Relaxed surfaces of SCu2 (P63/mmc)

Miller indices refer to the conventional cell with roughly a = 3.9 Å, c = 6.8 Å. A slab's termination, or an adsorbate's site, needn't be the most stable one. Unless it was free, the lattice is the bulk crystal's, which may come from another functional.

A (11-23) slab (28 Cu and 14 S atoms), relaxed in r2SCAN+rVV10 with the first 18 atoms held:
42
Lattice="6.561 0 0 3.2805 9.0205 0 0 0 23.7204" pbc="T T F"
S 1.094 2.888 10.021
Cu 4.374 5.883 10.012
Cu 7.655 8.913 10.031
Cu 2.187 0.777 10.748
Cu 5.468 3.806 10.766
S 8.748 6.802 10.757
S 4.374 1.695 11.492
Cu 7.655 4.69 11.483
Cu 4.374 7.72 11.502
Cu 2.187 2.613 12.237
S 5.468 5.609 12.228
Cu 8.748 8.604 12.219
S 1.094 0.502 12.963
Cu 4.374 3.497 12.954
Cu 7.655 6.527 12.973
Cu 5.468 1.42 13.708
S 2.187 4.416 13.699
Cu 5.468 7.411 13.69
S 7.893 5.622 6.732
S 4.779 0.439 7.588
Cu 6.05 5.01 7.596
Cu 7.004 7.385 7.903
Cu 3.824 2.308 8.056
Cu 1.681 3.774 8.05
Cu 1.653 1.258 8.431
S 4.231 4.358 8.493
Cu 3.234 8.498 8.494
Cu 2.373 6.081 8.647
Cu 5.874 1.779 9.248
S 5.268 8.062 9.234
Cu 3.967 5.525 14.472
S 7.854 8.262 14.486
Cu 0.907 1.223 15.073
S 5.61 2.946 15.227
Cu 3.328 7.826 15.227
Cu 8.189 6.046 15.29
Cu 1.599 3.53 15.67
Cu 6.018 4.996 15.665
Cu 6.118 8.939 15.817
Cu 3.792 2.294 16.125
S 5.062 6.864 16.132
S 1.949 1.681 16.988

A (10-12) slab (20 Cu and 10 S atoms), relaxed in r2SCAN+rVV10 with the first 10 atoms held:
30
Lattice="3.788 0 0 0 9.5985 0 0 0 25.3141" pbc="T T F"
Cu 1.894 1.792 11.051
S 0 3.402 11.061
S 0 7.454 11.859
Cu 1.894 9.065 11.869
Cu 0 5.096 12.647
Cu 1.894 3.518 12.667
Cu 0 9.148 13.445
S 1.894 1.16 13.455
S 1.894 5.212 14.253
Cu 0 6.822 14.264
S 0 2.267 6.962
Cu 1.894 3.443 7.21
S 1.894 6.033 7.274
Cu 0 5.025 7.375
Cu 0 0.69 8.621
Cu 1.894 7.451 8.881
Cu 0 3.15 8.956
S 1.894 9.571 9.55
Cu 0 5.566 9.839
Cu 1.894 6.51 11.141
Cu 0 2.104 14.173
Cu 1.894 3.048 15.475
S 0 8.642 15.764
Cu 0 1.163 16.433
Cu 1.894 5.464 16.358
Cu 1.894 7.924 16.693
Cu 1.894 3.589 17.939
S 0 2.581 18.04
Cu 0 5.17 18.104
S 1.894 6.347 18.352

A (10-12) slab (20 Cu and 10 S atoms), relaxed in r2SCAN+rVV10 with the first 10 atoms held:
30
Lattice="3.788 0 0 0 9.5985 0 0 0 25.3141" pbc="T T F"
Cu 1.894 1.792 11.051
S 0 3.402 11.061
S 0 7.454 11.859
Cu 1.894 9.065 11.869
Cu 0 5.096 12.647
Cu 1.894 3.518 12.667
Cu 0 9.148 13.445
S 1.894 1.16 13.455
S 1.894 5.212 14.253
Cu 0 6.822 14.264
S 0 2.294 6.969
Cu 1.894 3.513 7.213
S 1.894 6.08 7.212
Cu 0 5.103 7.426
Cu 0 0.713 8.617
Cu 1.894 7.433 8.886
Cu 0 3.178 8.951
S 1.894 9.568 9.546
Cu 0 5.558 9.897
Cu 1.894 6.511 11.161
Cu 0 2.102 14.153
Cu 1.894 3.056 15.417
S 0 8.644 15.768
Cu 0 1.181 16.428
Cu 1.894 5.436 16.363
Cu 1.894 7.901 16.697
Cu 1.894 3.511 17.888
S 0 2.534 18.102
Cu 0 5.101 18.101
S 1.894 6.32 18.345
